Relaxed crystal structures

Co6B (P63/mmc), relaxed in r2SCAN:
{"group": "P6_3/mmc", "cell": {"a": 2.506, "c": 25.533}, "sites": [["Co", "4f", "1/3", "2/3", 0.1163], ["Co", "4f", "1/3", "2/3", 0.5402], ["Co", "4f", "1/3", "2/3", 0.6956], ["B", "2c", "1/3", "2/3", 0.25]]}

Co6B (Cmcm), relaxed in r2SCAN:
{"group": "Cmcm", "cell": {"a": 2.738, "b": 8.368, "c": 12.226}, "sites": [["Co", "4a", 0, 0, 0], ["Co", "8f", 0, 0.2975, 0.0801], ["Co", "8f", 0, 0.5815, 0.1498], ["Co", "4c", 0, 0.8706, 0.25], ["B", "4c", 0, 0.1873, 0.25]]}

Co6B (Pmmn), relaxed in r2SCAN:
{"group": "Pmmn", "origin": 2, "cell": {"a": 2.799, "b": 2.905, "c": 34.746}, "sites": [["Co", "2a", 0.25, 0.25, 0.0196], ["Co", "2a", 0.25, 0.25, 0.0984], ["Co", "2a", 0.25, 0.25, 0.1772], ["Co", "2a", 0.25, 0.25, 0.256], ["Co", "2a", 0.25, 0.25, 0.3357], ["Co", "2a", 0.25, 0.25, 0.4169], ["Co", "2a", 0.25, 0.25, 0.6283], ["Co", "2a", 0.25, 0.25, 0.7045], ["Co", "2a", 0.25, 0.25, 0.7834], ["Co", "2a", 0.25, 0.25, 0.8621], ["Co", "2a", 0.25, 0.25, 0.9409], ["Co", "2b", 0.25, 0.75, 0.4766], ["B", "2a", 0.25, 0.25, 0.5673], ["B", "2b", 0.25, 0.75, 0.5366]]}

Co6B (Cmcm), relaxed in r2SCAN:
{"group": "Cmcm", "cell": {"a": 2.81, "b": 173.599, "c": 2.887}, "sites": [["B", "4c", 0, 0.0031, 0.25], ["B", "4c", 0, 0.4821, 0.25], ["B", "4c", 0, 0.5241, 0.25], ["B", "4c", 0, 0.9611, 0.25], ["B", "4c", 0, 0.045, 0.25], ["Co", "4c", 0, 0.4942, 0.25], ["Co", "4c", 0, 0.0151, 0.25], ["Co", "4c", 0, 0.9732, 0.25], ["Co", "4c", 0, 0.5361, 0.25], ["Co", "4c", 0, 0.4522, 0.25], ["Co", "4c", 0, 0.057, 0.25], ["Co", "4c", 0, 0.4359, 0.25], ["Co", "4c", 0, 0.0722, 0.25], ["Co", "4c", 0, 0.0881, 0.25], ["Co", "4c", 0, 0.1038, 0.25], ["Co", "4c", 0, 0.1196, 0.25], ["Co", "4c", 0, 0.1354, 0.25], ["Co", "4c", 0, 0.1512, 0.25], ["Co", "4c", 0, 0.167, 0.25], ["Co", "4c", 0, 0.1828, 0.25], ["Co", "4c", 0, 0.1986, 0.25], ["Co", "4c", 0, 0.2144, 0.25], ["Co", "4c", 0, 0.2302, 0.25], ["Co", "4c", 0, 0.246, 0.25], ["Co", "4c", 0, 0.4199, 0.25], ["Co", "4c", 0, 0.404, 0.25], ["Co", "4c", 0, 0.3882, 0.25], ["Co", "4c", 0, 0.3724, 0.25], ["Co", "4c", 0, 0.3567, 0.25], ["Co", "4c", 0, 0.3409, 0.25], ["Co", "4c", 0, 0.3251, 0.25], ["Co", "4c", 0, 0.3093, 0.25], ["Co", "4c", 0, 0.2935, 0.25], ["Co", "4c", 0, 0.2777, 0.25], ["Co", "4c", 0, 0.2619, 0.25]]}

Co6B (P21/m), relaxed in r2SCAN:
{"group": "P2_1/m", "cell": {"a": 62.41, "b": 2.875, "c": 3.924, "beta": 89.14}, "sites": [["B", "2e", 0.0028, 0.25, 0.6248], ["B", "2e", 0.0394, 0.75, 0.1148], ["B", "2e", 0.045, 0.25, 0.8633], ["B", "2e", 0.0814, 0.75, 0.3487], ["B", "2e", 0.0867, 0.25, 0.6036], ["Co", "2e", 0.015, 0.25, 0.1212], ["Co", "2e", 0.0272, 0.75, 0.6176], ["Co", "2e", 0.0572, 0.25, 0.3611], ["Co", "2e", 0.0699, 0.75, 0.8619], ["Co", "2e", 0.1025, 0.25, 0.1078], ["Co", "2e", 0.1103, 0.75, 0.6098], ["Co", "2e", 0.137, 0.75, 0.0826], ["Co", "2e", 0.1404, 0.25, 0.5785], ["Co", "2e", 0.1697, 0.25, 0.0757], ["Co", "2e", 0.1708, 0.75, 0.5762], ["Co", "2e", 0.2015, 0.75, 0.0705], ["Co", "2e", 0.2018, 0.25, 0.571], ["Co", "2e", 0.2331, 0.25, 0.0631], ["Co", "2e", 0.2331, 0.75, 0.5626], ["Co", "2e", 0.2645, 0.75, 0.0548], ["Co", "2e", 0.2645, 0.25, 0.555], ["Co", "2e", 0.2959, 0.25, 0.0476], ["Co", "2e", 0.2959, 0.75, 0.5478], ["Co", "2e", 0.3273, 0.75, 0.0405], ["Co", "2e", 0.3273, 0.25, 0.5403], ["Co", "2e", 0.3587, 0.25, 0.033], ["Co", "2e", 0.3587, 0.75, 0.5329], ["Co", "2e", 0.3901, 0.75, 0.0256], ["Co", "2e", 0.3901, 0.25, 0.5256], ["Co", "2e", 0.4215, 0.25, 0.0183], ["Co", "2e", 0.4215, 0.75, 0.5183], ["Co", "2e", 0.4529, 0.75, 0.011], ["Co", "2e", 0.4529, 0.25, 0.511], ["Co", "2e", 0.4843, 0.25, 0.0036], ["Co", "2e", 0.4843, 0.75, 0.5037]]}

Co6B (P4/nbm), relaxed in r2SCAN:
{"group": "P4/nbm", "origin": 1, "cell": {"a": 4.921, "c": 28.653}, "sites": [["B", "2a", 0, 0, 0], ["B", "4g", 0, 0, 0.0747], ["B", "4g", 0, 0, 0.1489], ["Co", "8m", 0.1689, 0.6689, 0.0372], ["Co", "8m", 0.3329, 0.8329, 0.1114], ["Co", "8m", 0.1832, 0.6832, 0.1864], ["Co", "4g", 0, 0, 0.2495], ["Co", "4h", 0, 0.5, 0.2548], ["Co", "8m", 0.25, 0.75, 0.3143], ["Co", "4g", 0, 0, 0.376], ["Co", "4h", 0, 0.5, 0.3761], ["Co", "8m", 0.2489, 0.7489, 0.4381], ["Co", "2b", 0, 0, 0.5], ["Co", "2d", 0, 0.5, 0.5]]}

Co6B (Pbcm), relaxed in r2SCAN:
{"group": "Pbcm", "cell": {"a": 4.359, "b": 4.949, "c": 12.886}, "sites": [["Co", "4c", 0.0958, 0.25, 0], ["Co", "8e", 0.5898, 0.1033, 0.0822], ["Co", "8e", 0.0999, 0.9685, 0.1527], ["Co", "4d", 0.602, 0.8117, 0.25], ["B", "4d", 0.1812, 0.6642, 0.25]]}

Co6B (Cmcm), relaxed in r2SCAN:
{"group": "Cmcm", "cell": {"a": 2.844, "b": 173.556, "c": 2.856}, "sites": [["B", "4c", 0, 0.0031, 0.25], ["B", "4c", 0, 0.4821, 0.25], ["B", "4c", 0, 0.9759, 0.25], ["B", "4c", 0, 0.5389, 0.25], ["B", "4c", 0, 0.4549, 0.25], ["Co", "4c", 0, 0.4941, 0.25], ["Co", "4c", 0, 0.0151, 0.25], ["Co", "4c", 0, 0.5269, 0.25], ["Co", "4c", 0, 0.9638, 0.25], ["Co", "4c", 0, 0.048, 0.25], ["Co", "4c", 0, 0.4429, 0.25], ["Co", "4c", 0, 0.0642, 0.25], ["Co", "4c", 0, 0.4277, 0.25], ["Co", "4c", 0, 0.4118, 0.25], ["Co", "4c", 0, 0.396, 0.25], ["Co", "4c", 0, 0.3802, 0.25], ["Co", "4c", 0, 0.3644, 0.25], ["Co", "4c", 0, 0.3486, 0.25], ["Co", "4c", 0, 0.3329, 0.25], ["Co", "4c", 0, 0.3171, 0.25], ["Co", "4c", 0, 0.3013, 0.25], ["Co", "4c", 0, 0.2855, 0.25], ["Co", "4c", 0, 0.2697, 0.25], ["Co", "4c", 0, 0.2539, 0.25], ["Co", "4c", 0, 0.0803, 0.25], ["Co", "4c", 0, 0.0961, 0.25], ["Co", "4c", 0, 0.1119, 0.25], ["Co", "4c", 0, 0.1277, 0.25], ["Co", "4c", 0, 0.1435, 0.25], ["Co", "4c", 0, 0.1592, 0.25], ["Co", "4c", 0, 0.175, 0.25], ["Co", "4c", 0, 0.1908, 0.25], ["Co", "4c", 0, 0.2066, 0.25], ["Co", "4c", 0, 0.2224, 0.25], ["Co", "4c", 0, 0.2382, 0.25]]}

Co6B (P2/c), relaxed in r2SCAN:
{"group": "P2/c", "cell": {"a": 32.835, "b": 4.944, "c": 4.279, "beta": 91.47}, "sites": [["B", "2e", 0, -0.0001, 0.25], ["B", "4g", 0.0749, 0.5001, 0.2646], ["B", "4g", 0.1468, -0.0012, 0.2787], ["Co", "4g", 0.0251, 0.6686, 0.0049], ["Co", "4g", 0.0495, 0.1691, 0.0098], ["Co", "4g", 0.0995, 0.8292, 0.019], ["Co", "4g", 0.1251, 0.3328, 0.0246], ["Co", "4g", 0.181, 0.6452, 0.0321], ["Co", "4g", 0.1957, 0.1431, 0.0388], ["Co", "4g", 0.2533, 0.1238, 0.3759], ["Co", "4g", 0.2508, 0.6138, 0.3584], ["Co", "4g", 0.3143, 0.127, 0.7158], ["Co", "4g", 0.314, 0.626, 0.7104], ["Co", "4g", 0.3761, 0.1246, 0.059], ["Co", "4g", 0.376, 0.6249, 0.0579], ["Co", "4g", 0.4381, 0.1252, 0.4043], ["Co", "4g", 0.438, 0.625, 0.4042], ["Co", "2f", 0.5, 0.875, 0.25], ["Co", "2f", 0.5, 0.3751, 0.25]]}

Co6B (P4/mbm), relaxed in r2SCAN:
{"group": "P4/mbm", "cell": {"a": 4.915, "c": 23.004}, "sites": [["Co", "4e", 0, 0, 0.0774], ["Co", "4e", 0, 0, 0.2352], ["Co", "4f", 0, 0.5, 0.0773], ["Co", "4f", 0, 0.5, 0.2286], ["Co", "4g", 0.2484, 0.7484, 0], ["Co", "4h", 0.1693, 0.6693, 0.5], ["Co", "8k", 0.1833, 0.6833, 0.3138], ["Co", "8k", 0.25, 0.75, 0.1544], ["Co", "8k", 0.3328, 0.8328, 0.4075], ["B", "4e", 0, 0, 0.3607], ["B", "4e", 0, 0, 0.4532]]}
